Relaxed crystal structures

Mo3Ir5 (Amm2), relaxed in r2SCAN:
{"group": "Amm2", "cell": {"a": 4.4, "b": 5.498, "c": 9.62}, "sites": [["Mo", "2a", 0, 0, 0], ["Mo", "2a", 0, 0, 0.4964], ["Mo", "2b", 0.5, 0, 0.6659], ["Ir", "2b", 0.5, 0, 0.1656], ["Ir", "4d", 0, 0.2468, 0.2449], ["Ir", "4e", 0.5, 0.2475, 0.914]]}

Nb2W3Mo4 (P-3m1), relaxed in r2SCAN:
{"group": "P-3m1", "cell": {"a": 4.495, "c": 8.309}, "sites": [["Nb", "2d", "1/3", "2/3", 0.2211], ["W", "1a", 0, 0, 0], ["W", "2d", "1/3", "2/3", 0.559], ["Mo", "2c", 0, 0, 0.3368], ["Mo", "2d", "1/3", "2/3", 0.8881]]}

Nb2W3Mo4 (I4/mmm), relaxed in r2SCAN:
{"group": "I4/mmm", "cell": {"a": 3.184, "c": 28.75}, "sites": [["W", "2a", 0, 0, 0], ["W", "4e", 0, 0, 0.4449], ["Mo", "4e", 0, 0, 0.1093], ["Nb", "4e", 0, 0, 0.3341], ["Mo", "4e", 0, 0, 0.2234]]}

Mo3Ir (Pm-3n), relaxed in revTPSS:
{"group": "Pm-3n", "cell": {"a": 4.947}, "sites": [["Mo", "6c", 0.25, 0, 0.5], ["Ir", "2a", 0, 0, 0]]}

MoIr (Pmma), relaxed in revTPSS:
{"group": "Pmma", "cell": {"a": 4.418, "b": 2.748, "c": 4.793}, "sites": [["Mo", "2e", 0.25, 0, 0.1712], ["Ir", "2f", 0.25, 0.5, 0.6744]]}

WMo2NiB3 (Cmcm), relaxed in r2SCAN:
{"group": "Cmcm", "cell": {"a": 3.18, "b": 8.411, "c": 10.734}, "sites": [["W", "4c", 0, 0.0011, 0.25], ["Mo", "8f", 0, 0.2875, 0.1089], ["Ni", "4a", 0, 0, 0], ["B", "4c", 0, 0.7072, 0.25], ["B", "8f", 0, 0.4124, 0.6041]]}
